Relaxed structures: Fm-3m PbSe(100) on P63mc BeO(10-10)

3 cells of PbSe(100) on 5 of BeO(10-10), with [011] along [0001]; the film is strained by +3.1% and +0.5% in the plane and −0.3% along its normal. The learned potential PET-MAD placed the film on the substrate, for up to three pairs of terminations. DFT then relaxed up to 6 Å on each side of the interface, with the rest of the substrate held and the rest of the film rigid, and the same atoms of each slab alone.

The interface (70 Be, 70 O, 24 Pb and 24 Se atoms), relaxed in r2SCAN+rVV10:
188
Lattice="0 4.3662 0 -13.4435 0 0 0 0 51.84" pbc="T T F"
O -10.756 2.743 6.659
O -8.067 2.743 6.659
O -5.379 2.743 6.659
O -2.69 2.743 6.659
O -0.001 2.743 6.659
Be -10.756 4.226 6.882
Be -8.068 4.226 6.882
Be -5.379 4.226 6.882
Be -2.69 4.226 6.882
Be -0.002 4.226 6.882
Be -12.1 2.197 7.293
Be -9.411 2.197 7.293
Be -6.722 2.197 7.293
Be -4.034 2.197 7.293
Be -1.345 2.197 7.293
O -12.101 0.538 7.359
O -9.412 0.538 7.359
O -6.724 0.538 7.359
O -4.035 0.538 7.359
O -1.346 0.538 7.359
O -12.1 2.722 8.952
O -9.412 2.722 8.952
O -6.723 2.722 8.952
O -4.034 2.722 8.952
O -1.345 2.722 8.952
Be -12.099 4.351 8.983
Be -9.41 4.351 8.983
Be -6.722 4.351 8.983
Be -4.033 4.351 8.983
Be -1.344 4.351 8.983
O -10.755 0.537 9.71
O -8.066 0.537 9.71
O -5.377 0.537 9.71
O -2.689 0.537 9.71
O 0 0.537 9.71
Be -10.755 2.193 9.704
Be -8.066 2.193 9.704
Be -5.378 2.193 9.704
Be -2.689 2.193 9.704
Be 0 2.193 9.704
Be -10.755 0 11.265
Be -8.066 0 11.265
Be -5.377 0 11.265
Be -2.689 0 11.265
Be 0 0 11.265
O -10.755 2.716 11.265
O -8.066 2.716 11.265
O -5.377 2.716 11.265
O -2.689 2.716 11.265
O 0 2.716 11.265
O -12.099 0.533 12.041
O -9.41 0.533 12.041
O -6.722 0.533 12.041
O -4.033 0.533 12.041
O -1.344 0.533 12.041
Be -12.099 2.183 12.041
Be -9.41 2.183 12.041
Be -6.722 2.183 12.041
Be -4.033 2.183 12.041
Be -1.344 2.183 12.041
Be -12.099 0 13.593
Be -9.41 0 13.593
Be -6.722 0 13.593
Be -4.033 0 13.593
Be -1.344 0 13.593
O -12.099 2.716 13.593
O -9.41 2.716 13.593
O -6.722 2.716 13.593
O -4.033 2.716 13.593
O -1.344 2.716 13.593
O -10.755 0.533 14.369
O -8.066 0.533 14.369
O -5.377 0.533 14.369
O -2.689 0.533 14.369
O 0 0.533 14.369
Be -10.755 2.183 14.369
Be -8.066 2.183 14.369
Be -5.377 2.183 14.369
Be -2.689 2.183 14.369
Be 0 2.183 14.369
Be -10.755 0 15.922
Be -8.066 0 15.922
Be -5.377 0 15.922
Be -2.689 0 15.922
Be 0 0 15.922
O -10.755 2.716 15.922
O -8.066 2.716 15.922
O -5.377 2.716 15.922
O -2.689 2.716 15.922
O 0 2.716 15.922
O -12.099 0.533 16.698
O -9.41 0.533 16.698
O -6.722 0.533 16.698
O -4.033 0.533 16.698
O -1.344 0.533 16.698
Be -12.099 2.183 16.698
Be -9.41 2.183 16.698
Be -6.722 2.183 16.698
Be -4.033 2.183 16.698
Be -1.344 2.183 16.698
Be -12.097 0.008 18.258
Be -9.413 0.011 18.259
Be -6.719 0.012 18.258
Be -4.034 0.01 18.258
Be -1.344 0.012 18.258
O -12.098 2.719 18.251
O -9.405 2.722 18.256
O -6.729 2.723 18.253
O -4.027 2.721 18.255
O -1.348 2.723 18.256
O -13.439 0.54 19.013
O -10.758 0.542 19.019
O -8.064 0.537 19.009
O -5.375 0.543 19.021
O -2.692 0.54 19.012
Be -10.742 2.179 18.997
Be -8.073 2.174 19.019
Be -5.378 2.179 18.98
Be -2.68 2.176 19.019
Be -0.011 2.177 18.996
Be -10.729 0.013 20.642
Be -8.079 0.017 20.613
Be -5.382 0.012 20.648
Be -2.67 0.018 20.618
Be -0.025 0.012 20.629
O -13.442 2.724 20.587
O -10.756 2.725 20.59
O -8.062 2.722 20.641
O -5.377 2.726 20.565
O -2.693 2.724 20.643
Be -12.099 2.079 21.064
Be -6.702 2.083 21.149
Be -4.053 2.087 21.15
O -12.102 0.572 21.318
O -9.396 0.558 21.291
O -6.733 0.564 21.307
O -4.025 0.562 21.311
O -1.35 0.556 21.281
Be -9.432 2.1 21.309
Be -1.324 2.095 21.307
Pb -7.776 0.299 23.825
Pb -3.28 0.296 23.827
Se -9.838 2.535 23.756
Se -5.357 2.538 23.79
Se -0.892 2.538 23.751
Pb -12.244 0.312 23.874
Se -7.677 0.328 26.836
Pb -5.44 2.496 26.805
Se -12.15 0.329 26.895
Se -3.184 0.328 26.856
Pb -9.918 2.492 26.862
Pb -0.974 2.493 26.858
Pb -12.156 0.32 29.921
Pb -7.674 0.32 29.921
Pb -3.193 0.32 29.921
Se -9.915 2.503 29.921
Se -5.434 2.503 29.921
Se -0.953 2.503 29.921
Se -12.156 0.32 32.984
Se -7.674 0.32 32.984
Se -3.193 0.32 32.984
Pb -9.915 2.503 32.984
Pb -5.434 2.503 32.984
Pb -0.953 2.503 32.984
Pb -12.156 0.32 36.047
Pb -7.674 0.32 36.047
Pb -3.193 0.32 36.047
Se -9.915 2.503 36.047
Se -5.434 2.503 36.047
Se -0.953 2.503 36.047
Se -12.156 0.32 39.11
Se -7.674 0.32 39.11
Se -3.193 0.32 39.11
Pb -9.915 2.503 39.11
Pb -5.434 2.503 39.11
Pb -0.953 2.503 39.11
Pb -12.158 0.316 42.338
Pb -7.677 0.316 42.338
Pb -3.196 0.316 42.338
Se -9.923 2.493 42.299
Se -5.442 2.493 42.299
Se -0.961 2.493 42.299
Se -12.163 0.314 45.218
Se -7.682 0.314 45.218
Se -3.2 0.314 45.218
Pb -9.923 2.509 45.157
Pb -5.442 2.509 45.157
Pb -0.961 2.509 45.157

The strained slab of Fm-3m PbSe(100) alone (24 Pb and 24 Se atoms), relaxed in r2SCAN+rVV10:
48
Lattice="0 4.3662 0 -13.4435 0 0 0 0 34.56" pbc="T T F"
Pb -12.306 0.301 6.617
Pb -7.822 0.307 6.612
Pb -3.345 0.304 6.612
Se -9.81 2.496 6.594
Se -5.329 2.499 6.587
Se -0.848 2.495 6.593
Se -12.112 0.314 9.486
Se -7.627 0.312 9.481
Se -3.144 0.308 9.484
Pb -9.912 2.493 9.483
Pb -5.425 2.493 9.476
Pb -0.947 2.493 9.478
Pb -12.168 0.309 12.676
Pb -7.686 0.309 12.676
Pb -3.205 0.309 12.676
Se -9.927 2.492 12.676
Se -5.446 2.492 12.676
Se -0.965 2.492 12.676
Se -12.168 0.309 15.739
Se -7.686 0.309 15.739
Se -3.205 0.309 15.739
Pb -9.927 2.492 15.739
Pb -5.446 2.492 15.739
Pb -0.965 2.492 15.739
Pb -12.168 0.309 18.802
Pb -7.686 0.309 18.802
Pb -3.205 0.309 18.802
Se -9.927 2.492 18.802
Se -5.446 2.492 18.802
Se -0.965 2.492 18.802
Se -12.168 0.309 21.865
Se -7.686 0.309 21.865
Se -3.205 0.309 21.865
Pb -9.927 2.492 21.865
Pb -5.446 2.492 21.865
Pb -0.965 2.492 21.865
Pb -12.17 0.305 25.093
Pb -7.689 0.305 25.093
Pb -3.208 0.305 25.093
Se -9.935 2.482 25.054
Se -5.454 2.482 25.054
Se -0.973 2.482 25.054
Pb -9.935 2.498 27.912
Pb -5.454 2.498 27.912
Pb -0.973 2.498 27.912
Se -12.175 0.303 27.973
Se -7.693 0.303 27.973
Se -3.212 0.303 27.973
